Relaxed crystal structures

Sc4HfN5 (I4/m), no spin, relaxed in r2SCAN:
{"group": "I4/m", "cell": {"a": 7.116, "c": 4.496}, "sites": [["Sc", "8h", 0.0993, 0.3016, 0], ["Hf", "2b", 0, 0, 0.5], ["N", "2a", 0, 0, 0], ["N", "8h", 0.2039, 0.5981, 0]]}

Hf4N3 (R-3m), relaxed in r2SCAN:
{"group": "R-3m", "cell": {"a": 3.197, "c": 31.427}, "sites": [["Hf", "6c", 0, 0, 0.1247], ["Hf", "6c", 0, 0, 0.3769], ["N", "3a", 0, 0, 0], ["N", "6c", 0, 0, 0.2518]]}
